Relaxed structures: amorphous SiO2/HfO2 with an oxide layer of 75% Ti and 25% U

Each slab has the added oxide between SiO2 below and HfO2 above. Learned potentials melted, quenched and relaxed it. DFT then relaxed only its middle, for up to 12 steps.

A slab (Hf24O114Si24Ti6U2), relaxed in r2SCAN:
170
Lattice="10.5 0 0 0 10.5 0 0 0 29" pbc="T T F"
O 1.528 5.65 5.08
O 10.086 7.745 5.179
O 4.692 8.739 5.221
O 2.846 0.21 5.329
O 2.357 2.89 5.281
O 7.409 8.107 5.268
O 0.362 1.265 5.355
O 3.949 4.829 5.705
O 2.122 8.178 5.7
O 8.904 10.155 5.749
Si 1.901 1.433 5.843
Si 2.369 4.428 5.835
Si 0.961 7.053 5.761
Si 8.849 8.543 5.9
Si 3.306 9.261 5.927
O 8.444 2.309 5.981
O 6.804 4.389 5.993
Si 5.981 8.136 6.031
Si 9.491 1.085 6.201
Si 5.364 5.053 6.474
O 5.612 6.641 6.514
Si 8.04 3.655 6.804
O 9.398 4.539 7.056
O 1.598 4.3 7.29
O 0.579 6.617 7.278
O 6.166 9.104 7.339
O 1.927 1.31 7.476
O 8.875 8.168 7.474
O 3.611 9.394 7.527
O 9.86 1.13 7.788
Si 0.256 5.11 7.794
O 5.057 4.369 7.905
O 7.438 3.297 8.281
Si 4.966 9.235 8.418
Si 0.757 1.27 8.592
Si 6.112 3.793 9.032
Si 8.741 8.305 9.118
O 5.279 0.109 9.216
O 0.064 5.066 9.374
O 4.604 8.095 9.493
O 0.951 10.438 9.47
O 0.922 2.514 9.612
O 7.426 7.464 9.617
O 10.034 7.569 9.801
O 6.458 5.072 9.888
O 8.641 9.756 9.884
O 3.434 1.81 10.019
O 5.778 2.588 10.055
Si 4.921 1.244 10.296
Si 10.129 6.123 10.521
Si 2.112 2.407 10.724
Si 7.199 6.235 10.665
O 3.175 6.477 10.796
Si 3.69 8.017 10.828
O 2.454 9.061 10.974
Si 1.325 10.211 11.027
O 8.687 5.756 11.143
O 2.355 3.882 11.332
Si 8.942 10.033 11.494
O 1.729 1.16 11.713
Si 2.28 5.469 11.707
O 0.745 5.998 11.679
O 5.123 0.587 11.787
O 0.015 9.742 11.817
O 8.519 1.015 12.033
O 6.248 6.403 11.96
O 4.607 8.475 12.081
O 8.234 8.793 12.293
Si 5.003 9.837 12.842
O 7.317 3.927 13.185
O 2.901 5.639 13.192
Ti 8.416 2.49 13.272
O 10.01 3.288 13.651
Hf 6.378 5.598 13.716
Si 7.702 8.624 13.817
O 6.326 9.544 13.755
O 3.979 10.168 14.057
O 7.546 7.083 14.279
O 4.898 4.479 14.71
O 4.802 7.018 14.705
O 7.964 1.758 14.841
O 8.661 9.352 14.894
Ti 0.481 3.792 15.112
U 3.275 6.069 15.218
O 1.417 5.484 15.288
O 1.677 2.445 15.402
O 5.085 1.721 15.458
Ti 4.715 0.046 15.691
Hf 8.289 0.317 16.09
Ti 4.919 3.376 16.28
O 10.281 0.55 16.397
O 9.987 3.825 16.526
O 6.393 9.968 16.546
O 2.993 0.087 16.567
O 3.007 7.901 16.592
Ti 1.412 1.204 16.703
O 3.379 4.502 16.707
O 6.463 3.957 16.889
O 1.418 2.485 18.138
O 4.402 2.506 18.052
O 8.345 0.091 18.278
O 1.095 7.935 18.341
O 4.946 7.882 18.276
U 3.034 9.008 18.254
O 8.246 2.791 18.399
O 8.327 8.086 18.358
O 1.242 10.429 18.43
O 1.27 5.097 18.492
O 8.285 5.248 18.465
O 4.737 10.354 18.458
Hf 9.969 3.972 18.573
Hf 6.547 9.216 18.624
Hf 3.047 3.995 18.716
Ti 6.769 4.065 18.739
O 4.916 4.982 18.734
Hf 10.01 9.168 18.822
Hf 4.7 1.386 19.824
Hf 1.324 1.344 19.945
Hf 8.248 1.43 19.881
Hf 1.236 6.544 19.911
Hf 4.874 6.57 19.918
Hf 8.285 6.658 19.932
O 3.047 7.727 19.92
O 10.107 2.504 20.024
O 6.406 2.569 19.957
O 3.004 2.546 20.205
O 6.555 7.792 20.154
O 6.583 0.025 20.268
O 10.02 5.26 20.343
O 10.029 7.792 20.27
O 3.008 10.479 20.307
O 3.002 5.294 20.38
O 6.662 5.266 20.389
O 9.993 10.498 20.362
O 1.285 1.163 22.026
O 4.786 1.162 22.029
O 8.288 1.165 22.028
O 1.288 6.412 22.026
O 4.787 6.412 22.023
O 8.286 6.414 22.026
O 1.291 3.886 22.222
O 4.789 3.885 22.223
O 8.289 3.887 22.221
O 1.293 9.137 22.224
O 4.789 9.135 22.224
O 8.289 9.137 22.223
Hf 3.04 5 22.51
Hf 6.539 5.001 22.509
Hf 10.04 5.001 22.508
Hf 3.042 10.251 22.514
Hf 6.539 10.251 22.513
Hf 10.041 10.25 22.511
Hf 1.289 2.414 23.611
Hf 4.789 2.415 23.613
Hf 8.29 2.415 23.611
Hf 1.29 7.664 23.61
Hf 4.789 7.663 23.61
Hf 8.288 7.665 23.61
O 3.037 1.123 23.983
O 6.539 1.122 23.983
O 10.039 1.118 23.983
O 3.04 3.563 24.04
O 6.54 3.563 24.037
O 10.039 3.56 24.034
O 3.041 6.372 23.98
O 6.537 6.371 23.98
O 10.038 6.369 23.98
O 3.04 8.812 24.042
O 6.539 8.812 24.038
O 10.04 8.809 24.034

A slab (Hf24O114Si24Ti6U2), relaxed in r2SCAN:
170
Lattice="10.5 0 0 0 10.5 0 0 0 29" pbc="T T F"
O 2.196 9.582 5.025
O 3.457 1.497 5.164
O 4.907 9.695 5.183
O 2.229 6.995 5.31
O 3.56 4.339 5.407
O 10.252 8.343 5.54
Si 3.481 10.419 5.595
Si 1.383 8.343 5.744
O 7.583 8.795 5.795
Si 3.714 2.834 6.094
Si 2.72 5.62 6.074
O 10.402 2.577 6.305
Si 6.082 9.27 6.26
O 9.355 0.16 6.38
O 1.267 4.969 6.394
Si 9.071 9.065 6.451
O 5.261 2.635 6.614
O 6.335 0.138 7.075
Si 0.986 3.529 7.068
O 5.471 8.047 7.124
Si 9.438 1.567 7.161
O 2.467 2.821 7.191
O 3.37 10.364 7.235
O 7.912 2.169 7.314
O 3.667 6.087 7.32
O 1.453 8.596 7.35
Si 6.341 1.71 7.43
O 9.073 8.654 8.04
Si 4.519 7.212 8.132
Si 2.511 9.425 8.253
O 0.241 3.894 8.442
O 10.253 1.353 8.555
O 9.43 6.233 8.78
O 3.45 8.221 8.843
O 5.862 1.789 8.975
O 5.359 6.465 9.281
Si 9.083 7.696 9.289
O 1.79 10.335 9.363
Si 10.013 4.899 9.478
Si 0.628 0.876 9.841
O 7.602 7.712 9.834
O 8.815 4.215 10.322
O 8.02 1.225 10.389
O 10.212 7.995 10.416
Si 6.457 1.648 10.46
O 0.695 5.503 10.523
Si 6.335 6.968 10.468
O 1.216 2.189 10.599
O 3.555 3.537 10.597
O 10.239 0.115 10.962
O 6.448 3.122 11.128
O 5.722 0.438 11.306
O 6.821 5.703 11.339
O 5.643 8.191 11.273
Si 7.576 4.258 11.425
Si 0.425 6.943 11.391
Si 8.79 0.435 11.587
U 2.18 3.699 11.722
Si 6.286 9.533 11.95
O 7.914 9.587 11.851
O 1.813 7.495 12.004
O 3.147 5.372 12.616
O 9.922 6.455 12.585
O 8.838 1.302 12.941
O 8.17 4 12.886
O 0.557 4.1 13.04
Si 2.599 6.755 13.263
O 2.653 2.483 13.368
O 5.935 9.303 13.502
Si 0.056 5.496 13.755
O 3.749 7.643 13.984
O 10.32 9.171 14.145
Hf 8.737 2.708 14.297
O 1.356 6.337 14.269
O 6.594 2.002 14.47
O 2.697 0.068 14.571
Ti 1.94 1.674 14.787
Ti 5.413 8.116 14.768
O 0.134 1.575 14.851
O 9.555 5.055 14.95
O 6.759 6.916 15.006
O 4.604 4.089 15.226
Si 5.958 3.204 15.426
O 7.236 4.176 15.52
O 8.017 9.883 15.495
U 10.071 9.742 15.789
O 5.279 9.948 15.777
Ti 6.744 0.6 15.947
Ti 8.046 5.963 15.855
O 8.432 1.864 16.232
O 1.585 8.412 16.218
Hf 3.23 9.55 16.175
O 2.481 2.87 16.304
Si 3.474 4.172 16.403
O 2.561 5.466 16.406
O 9.152 7.461 16.393
O 4.487 7.729 16.492
O 5.501 2.15 16.622
O 1.782 0.504 16.861
Hf 1.622 6.843 17.465
O 9.812 10.431 17.601
O 7.663 5.736 17.684
O 6.926 0.63 17.938
O 4.202 4.088 17.881
Ti 1.785 1.887 17.976
O 0.15 5.666 18.096
Hf 8.701 1.931 18.239
O 0.101 2.814 18.228
O 3.732 9.428 18.18
O 6.994 8.338 18.344
O 7.073 3.179 18.394
Hf 8.883 7.293 18.469
Hf 5.006 7.727 18.455
O 0.242 8.162 18.501
O 3.559 1.719 18.617
Ti 5.431 2.177 18.591
O 3.098 6.638 18.851
O 1.481 0.849 19.533
O 5.531 6.045 19.542
Hf 10.487 4.443 19.631
Hf 7.163 4.785 19.613
Hf 3.761 4.889 19.688
Hf 0.104 9.802 19.671
Hf 7.079 9.956 19.66
O 8.809 0.642 19.784
Hf 3.433 10.458 19.824
O 5.452 0.849 19.912
O 8.858 5.887 19.947
O 1.933 3.924 20.025
O 8.838 3.367 20.112
O 8.811 8.67 20.137
O 5.319 3.526 20.152
O 5.235 8.841 20.178
O 1.928 9.002 20.264
O 0.103 4.699 21.821
O 3.602 4.697 21.823
O 7.104 4.699 21.822
O 0.103 9.947 21.803
O 3.599 9.946 21.803
O 7.101 9.947 21.805
O 0.104 2.176 22.012
O 3.607 2.173 22.012
O 7.106 2.175 22.013
O 0.103 7.42 22.004
O 3.604 7.421 22.006
O 7.104 7.42 22.005
Hf 1.856 3.29 22.308
Hf 5.355 3.289 22.308
Hf 8.854 3.291 22.308
Hf 1.854 8.538 22.288
Hf 5.354 8.538 22.288
Hf 8.854 8.536 22.288
Hf 0.105 0.701 23.391
Hf 3.605 0.699 23.391
Hf 7.106 0.701 23.392
Hf 0.103 5.957 23.401
Hf 3.603 5.958 23.402
Hf 7.103 5.957 23.402
O 5.357 1.85 23.83
O 8.855 1.85 23.83
O 1.855 1.851 23.827
O 1.852 4.665 23.776
O 5.354 4.666 23.776
O 8.852 4.665 23.777
O 1.853 7.107 23.821
O 5.354 7.108 23.823
O 8.853 7.106 23.823
O 1.855 9.912 23.756
O 5.353 9.912 23.755
O 8.857 9.91 23.756

A slab (Hf24O114Si24Ti6U2), relaxed in r2SCAN:
170
Lattice="10.5 0 0 0 10.5 0 0 0 29" pbc="T T F"
O 2.8 1.732 5.008
O 3.78 4.45 5.101
O 2.109 9.531 5.241
O 5.702 6.305 5.356
O 2.849 6.98 5.433
Si 3.501 2.99 5.79
Si 4.111 5.93 5.752
O 8.087 7.658 5.827
Si 2.239 0.499 5.939
O 0.204 7.961 6.139
Si 1.842 8.138 6.082
O 8.111 5.045 6.229
Si 7.133 6.383 6.229
O 4.866 2.257 6.281
O 9.102 10.183 6.344
O 0.777 1.049 6.366
Si 9.228 8.556 6.596
O 8.94 2.442 6.654
Si 9.775 1.052 6.953
O 2.535 3.349 7.055
O 3.264 0.193 7.22
Si 8.142 3.76 7.254
O 4.159 5.885 7.376
O 6.579 3.515 7.532
O 2.259 8.384 7.651
Si 5.511 2.351 7.755
O 6.653 6.576 7.771
O 4.837 8.443 7.785
Si 3.508 9.333 8.114
Si 5.133 6.892 8.219
O 8.918 8.432 8.187
O 6.283 1.079 8.4
O 9.939 0.973 8.573
Si 2.794 3.078 8.624
O 4.367 2.756 8.824
O 8.663 4.085 8.765
Si 9.513 9.877 9.078
O 1.982 1.657 9.161
O 0.515 9.579 9.625
O 3.144 9.817 9.616
O 2.238 4.084 9.719
O 4.588 6.68 9.742
Si 6.712 0.368 9.83
Si 1.76 0.156 9.9
O 8.255 10.368 9.954
O 5.989 9.44 10.156
Si 8.979 4.199 10.324
O 10.216 3.272 10.798
O 9.104 5.721 10.933
O 7.66 3.562 11.027
O 6.292 1.27 11.127
Si 4.282 6.796 11.328
O 1.481 0.697 11.383
U 1.655 2.828 11.449
O 3.605 2.37 11.575
Si 5.861 9.142 11.754
O 5.639 7.561 11.9
O 3.035 7.711 11.886
O 4.412 5.528 12.29
O 4.574 9.984 12.267
Si 8.838 6.101 12.509
Si 7.295 3.776 12.563
O 1.641 4.337 12.581
U 5.027 1.42 12.806
O 7.032 9.516 12.808
O 7.348 5.382 12.87
O 8.745 7.656 12.86
O 5.83 3.301 12.96
O 9.869 5.34 13.438
O 8.353 2.946 13.52
Si 2.79 8.141 13.472
O 0.967 2.094 13.701
Ti 5.349 6.202 13.811
O 2.532 9.688 13.806
Si 7.718 8.443 13.879
O 3.738 1.578 14.133
O 1.518 7.333 14.075
Hf 0.388 3.951 14.338
O 4.046 7.561 14.4
O 6.671 7.356 14.467
Ti 1.742 0.648 14.669
O 6.579 1.278 14.658
Si 7.809 2.332 14.936
O 4.941 4.883 14.887
O 8.359 9.229 15.101
O 1.663 5.016 15.346
O 0.427 10.196 15.328
Si 1.399 6.599 15.499
O 8.895 1.536 15.771
O 7.148 3.533 15.835
O 5.007 9.804 15.816
O 9.7 4.002 15.931
O 10.441 7.01 16.11
O 2.154 1.459 16.321
Ti 5.95 0.671 16.388
Hf 9.324 10.232 16.504
Hf 5.045 4.139 16.713
O 2.438 7.027 16.697
Hf 4.21 8.206 16.698
O 5.019 2.132 16.836
O 5.059 6.349 17.047
Ti 8.433 4.2 17.122
O 8.191 6.066 17.538
O 7.289 0.126 17.586
O 2.996 9.567 17.713
Ti 9.814 6.951 17.781
Ti 2.02 0.89 18.006
O 6.545 4.411 18.025
O 9.215 8.718 17.992
O 0.288 0.155 18.076
O 3.562 4.324 18.191
O 0.278 5.219 18.196
O 5.519 8.539 18.303
O 8.783 3.101 18.59
Hf 2.284 6.079 18.638
Hf 6.324 6.517 18.654
O 3.555 1.138 19.07
O 1.443 2.459 19.148
O 0.685 7.491 19.078
O 3.468 7.411 19.351
Hf 7.18 9.514 19.425
O 7.581 7.638 19.636
Hf 0.082 9.345 19.647
Hf 3.764 9.433 19.63
Hf 0.054 3.895 19.677
Hf 3.504 3.025 19.794
Hf 7.054 3.67 19.863
O 5.434 2.624 19.981
O 1.916 4.86 20.233
O 5.78 5.33 20.196
O 1.87 10.085 20.206
O 8.891 10.311 20.225
O 8.856 4.862 20.318
O 5.501 10.223 20.272
O 0.164 3.831 21.882
O 3.665 3.83 21.879
O 7.165 3.829 21.881
O 0.163 9.081 21.879
O 3.665 9.079 21.88
O 7.164 9.08 21.88
O 0.164 1.108 22.076
O 3.665 1.106 22.075
O 7.165 1.107 22.077
O 0.166 6.359 22.073
O 3.665 6.357 22.077
O 7.166 6.356 22.076
Hf 1.914 5.245 22.364
Hf 5.415 5.245 22.364
Hf 8.915 5.244 22.364
Hf 1.914 10.495 22.361
Hf 5.415 10.494 22.364
Hf 8.913 10.495 22.364
Hf 0.165 2.58 23.465
Hf 3.665 2.58 23.463
Hf 7.165 2.582 23.465
Hf 0.165 7.829 23.462
Hf 3.665 7.83 23.464
Hf 7.166 7.829 23.464
O 1.918 3.875 23.837
O 5.411 3.875 23.837
O 8.911 3.876 23.839
O 1.913 9.125 23.835
O 5.414 9.124 23.837
O 8.913 9.125 23.837
O 1.914 1.434 23.887
O 5.415 1.434 23.888
O 8.915 1.436 23.889
O 1.914 6.684 23.889
O 5.415 6.684 23.889
O 8.917 6.684 23.889

A slab (Hf24O114Si24Ti6U2), relaxed in r2SCAN:
170
Lattice="10.5 0 0 0 10.5 0 0 0 30" pbc="T T F"
O 2.996 5.014 5.318
O 5.366 3.873 5.719
O 5.246 6.572 5.658
Si 4.455 5.193 6.021
O 0.257 4.085 6.282
O 7.318 8.254 6.253
Si 1.819 4.564 6.385
O 7.016 1.911 6.457
O 10.146 8.079 6.607
Si 5.887 7.631 6.743
O 3.101 0.407 6.839
O 2.465 3.141 6.906
Si 5.922 2.995 6.979
O 1.563 6.036 7.049
O 4.772 8.794 6.996
Si 8.675 8.676 7.091
O 8.685 10.321 7.14
O 2.119 8.527 7.425
Si 8.118 1.306 7.491
Si 0.922 7.451 7.488
Si 3.167 1.871 7.587
O 9.255 2.443 7.602
Si 3.418 9.474 7.572
O 4.739 2.2 7.735
Si 10.026 3.853 7.736
O 4.248 5.209 7.679
O 6.521 4.073 8.07
O 9.201 5.213 8.136
O 6.17 6.789 8.117
O 8.483 7.932 8.516
Si 5.619 5.339 8.589
O 7.323 1.287 8.906
O 0.644 3.569 8.889
O 2.486 1.594 9.042
Si 9.276 6.598 9.035
O 0.328 7.123 8.981
O 3.622 9.763 9.175
Si 1.34 2.479 9.854
O 5.456 5.142 10.183
O 0.321 1.367 10.456
Si 7.04 1.607 10.468
O 8.717 6.284 10.486
O 1.375 9.43 10.512
O 7.169 3.209 10.614
Si 2.985 9.306 10.552
O 5.528 1.131 10.764
O 3.415 7.789 10.903
O 1.794 3.496 11.08
Si 0.495 10.494 11.334
Si 6.153 4.22 11.357
O 3.459 10.416 11.641
O 7.86 1.013 11.736
O 9.637 9.77 11.75
O 1.539 6.173 11.844
O 9.929 4.52 11.969
Si 1.049 4.635 12.009
Si 8.73 5.652 11.963
O 7.175 5.157 12.236
Si 2.983 6.91 12.211
Ti 4.616 1.073 12.324
O 5.158 3.336 12.326
O 3.96 5.647 12.453
O 1.204 0.394 12.716
Si 8.466 10.361 12.721
O 7.443 9.164 13.032
O 8.955 6.714 13.12
O 3.214 2.01 13.42
O 2.998 8.032 13.411
O 1.545 4.199 13.524
O 5.093 10.377 13.626
Hf 3.706 4.113 13.703
Si 2.011 1.009 13.932
Hf 7.371 7.492 14.043
O 9.023 0.468 14.133
Ti 4.109 9.098 14.456
O 5.354 7.519 14.564
O 0.874 1.882 14.707
O 2.608 10.394 14.942
O 3.371 5.583 14.993
Ti 0.482 3.766 15.097
O 7.065 5.534 15.124
O 5.088 3.82 15.281
O 9.713 5.073 15.364
O 7.914 7.941 15.805
Hf 5.025 5.947 15.857
U 9.877 0.839 16.107
O 9.396 2.714 16.12
O 4.343 1.541 16.301
O 1.622 3.943 16.322
O 4.477 9.231 16.336
O 10.287 9.541 16.378
Si 5.059 2.923 16.674
U 8.212 5.091 16.737
O 8.117 0.184 17.05
Ti 3.003 0.475 17.12
O 6.655 2.895 17.132
O 1.474 1.487 17.263
O 9.451 6.67 17.503
O 4.134 6.847 17.472
Hf 8.582 8.65 17.505
O 6.415 5.692 17.585
Si 3.803 8.443 17.593
O 2.4 9.228 17.649
O 4.121 3.776 17.725
Hf 2.203 3.32 18.212
Ti 7.615 1.769 18.354
O 8.786 4.388 18.537
O 3.553 1.099 18.748
O 9.506 1.375 18.765
O 1.203 4.875 18.794
O 6.366 0.702 18.871
O 7.207 8.091 18.957
O 9.773 8.532 19.115
O 4.486 8.65 19.053
Hf 0.215 6.55 19.194
Hf 5.635 6.803 19.303
O 1.774 7.467 19.843
O 1.747 2.399 20.037
O 7.352 2.645 20.104
Hf 0.082 1.219 20.423
O 6.855 5.698 20.372
Ti 3.175 1.253 20.593
Hf 8.319 4.42 20.6
Hf 8.421 8.54 20.677
Hf 3.129 8.559 20.655
O 1.868 10.362 20.67
Hf 6.216 1.067 20.848
O 9.53 6.321 20.834
O 4.448 6.911 20.931
O 4.593 2.436 21.046
O 9.777 2.953 21.139
O 7.058 9.83 21.091
O 4.441 10.26 21.123
O 9.699 10.037 21.167
O 8.373 1.236 22.746
O 8.374 4.713 22.747
O 8.387 8.224 22.742
O 3.122 1.236 22.756
O 3.124 4.714 22.755
O 3.136 8.224 22.752
O 0.414 8.223 22.943
O 5.662 8.224 22.939
O 0.404 1.226 22.952
O 5.651 1.226 22.951
O 0.404 4.72 22.953
O 5.652 4.72 22.951
Hf 4.535 2.973 23.242
Hf 9.787 2.972 23.236
Hf 4.548 6.472 23.233
Hf 9.8 6.471 23.229
Hf 4.547 9.974 23.235
Hf 9.8 9.973 23.227
Hf 1.877 1.224 24.343
Hf 7.13 1.225 24.334
Hf 1.879 4.719 24.342
Hf 7.13 4.719 24.335
Hf 1.885 8.222 24.336
Hf 7.137 8.222 24.327
O 3.173 2.975 24.724
O 8.424 2.974 24.715
O 3.181 6.472 24.706
O 8.432 6.471 24.698
O 3.181 9.975 24.707
O 8.432 9.976 24.696
O 0.729 2.972 24.765
O 5.982 2.974 24.764
O 0.74 6.476 24.76
O 5.992 6.477 24.756
O 0.739 9.969 24.759
O 5.993 9.971 24.757

A slab (Hf24O114Si24Ti6U2), relaxed in r2SCAN:
170
Lattice="10.5 0 0 0 10.5 0 0 0 30" pbc="T T F"
O 10.183 8.895 5.497
O 0.717 1.18 5.72
O 10.373 3.712 5.846
O 9.416 6.224 5.768
O 7.665 4.291 6.118
O 4.187 0.811 6.215
Si 0.645 10.102 6.192
O 5.076 3.48 6.26
Si 9.2 7.764 6.263
O 7.568 8.087 6.317
O 2.205 9.547 6.348
O 2.51 2.918 6.397
Si 9.216 4.729 6.422
Si 0.905 2.618 6.523
O 4.89 8.663 6.67
Si 3.995 2.358 6.789
O 5.842 6.102 6.827
Si 6.223 4.49 6.866
Si 3.746 9.859 6.889
Si 6.169 7.696 7.126
O 10.27 10.38 7.526
O 9.73 7.758 7.798
O 0.59 2.769 8.143
O 9.373 4.705 8.052
O 4.166 2.169 8.409
O 6.368 3.982 8.394
Si 9.988 9.17 8.539
O 3.679 10.112 8.509
O 6.127 0.39 8.691
O 6.428 7.874 8.749
Si 10.389 3.931 9.065
Si 4.596 0.791 9.172
O 0.977 9.071 9.16
O 8.571 9.499 9.216
O 1.003 4.889 9.708
Si 7.337 10.439 9.76
Si 6.368 4.48 9.917
O 7.344 5.763 10.005
Si 6.998 7.306 10.224
O 9.575 3.316 10.276
O 8.157 1.173 10.373
O 4.899 4.784 10.463
O 4.199 0.793 10.732
Si 1.12 8.68 10.719
O 6.968 3.365 10.904
Si 8.375 2.615 11.015
O 0.729 7.145 10.981
Si 1.222 5.621 11.139
O 2.589 9.134 11.125
O 6.598 9.805 11.074
O 5.697 7.469 11.201
O 8.266 7.842 11.2
O 2.78 5.771 11.448
O 10.418 9.46 11.48
Si 4.026 4.821 11.818
Si 3.46 10.306 11.792
Si 5.877 8.768 12.148
O 0.392 4.832 12.299
Si 9.208 8.696 12.262
O 3.475 3.378 12.354
O 8.773 2.518 12.593
O 4.568 9.523 12.661
O 2.576 0.554 12.887
O 8.524 9.963 13.078
O 4.673 5.258 13.25
O 9.808 7.852 13.504
O 6.533 8.269 13.532
Ti 7.995 1.128 13.568
O 6.192 1.235 13.681
O 0.852 2.07 14.007
U 0.073 3.839 14.131
Ti 3.683 3.878 14.149
O 2.021 4.515 14.464
Ti 2.023 0.659 14.588
O 9.365 5.211 14.74
O 0.921 9.746 14.724
O 3.77 2.073 14.786
O 8.648 1.57 15.135
Si 6.609 8.3 15.15
Ti 5.183 0.946 15.178
Ti 9.99 8.651 15.178
O 8.095 7.73 15.492
O 6.385 9.834 15.682
O 3.573 10.323 15.747
O 4.696 4.475 15.83
O 5.691 7.125 15.829
O 0.238 3.505 16.215
O 3.165 6.724 16.166
Si 4.596 6.035 16.33
O 6.126 1.941 16.39
O 10.464 7.329 16.429
Hf 8.561 5.998 16.534
O 9.31 9.799 16.532
O 1.498 1.226 16.612
O 7.276 4.566 16.747
Hf 7.957 0.96 16.939
Si 0.513 2.358 17.291
Ti 2.848 0.105 17.407
Hf 1.792 7.207 17.471
O 1.762 9.146 17.531
Hf 5.838 3.663 17.669
O 9.571 1.786 17.826
O 4.867 5.626 17.934
O 3.846 1.576 18.004
O 9.694 5.079 18.036
O 7.966 7.143 18.164
O 7.648 10.056 18.332
O 1.916 5.273 18.359
Hf 9.474 8.837 18.433
O 7.014 2.203 18.719
O 1.147 2.743 18.756
O 0.283 7.271 19.065
O 3.191 7.377 19.111
O 10.471 10.252 19.311
O 3.444 10.071 19.4
O 6.891 4.723 19.498
O 4.413 3.508 19.596
Hf 3.651 5.35 19.616
U 0.164 5.287 19.659
Hf 3.729 1.59 19.987
Hf 7.172 6.829 19.976
O 5.858 8.597 19.993
Hf 0.053 1.543 20.059
O 9.484 3.424 20.233
Hf 7.168 10.154 20.196
O 8.419 8.597 20.256
Hf 7.56 3.112 20.379
Hf 3.972 8.496 20.436
O 8.901 5.997 20.743
O 5.132 6.3 20.727
O 5.469 0.841 20.766
O 8.599 1.056 20.772
O 1.905 1.199 20.8
O 1.911 5.561 20.809
O 0.121 2.255 22.391
O 3.616 2.253 22.39
O 7.115 2.251 22.39
O 0.126 7.505 22.389
O 3.614 7.503 22.388
O 7.119 7.5 22.386
O 0.116 4.976 22.583
O 3.612 4.975 22.586
O 7.115 4.973 22.583
O 0.118 10.226 22.588
O 3.617 10.226 22.589
O 7.116 10.223 22.584
Hf 1.867 0.841 22.876
Hf 5.365 0.839 22.875
Hf 8.865 0.838 22.875
Hf 1.865 6.092 22.872
Hf 5.363 6.088 22.868
Hf 8.864 6.088 22.87
Hf 0.115 3.505 23.975
Hf 3.612 3.503 23.975
Hf 7.112 3.502 23.975
Hf 7.116 8.749 23.973
Hf 0.119 8.754 23.977
Hf 3.616 8.752 23.975
O 1.865 2.211 24.348
O 5.364 2.206 24.348
O 8.861 2.206 24.346
O 1.866 7.459 24.349
O 5.367 7.454 24.342
O 8.866 7.456 24.342
O 5.364 4.647 24.396
O 8.864 4.649 24.397
O 1.861 4.653 24.401
O 1.868 9.901 24.405
O 5.368 9.896 24.4
O 8.864 9.898 24.401
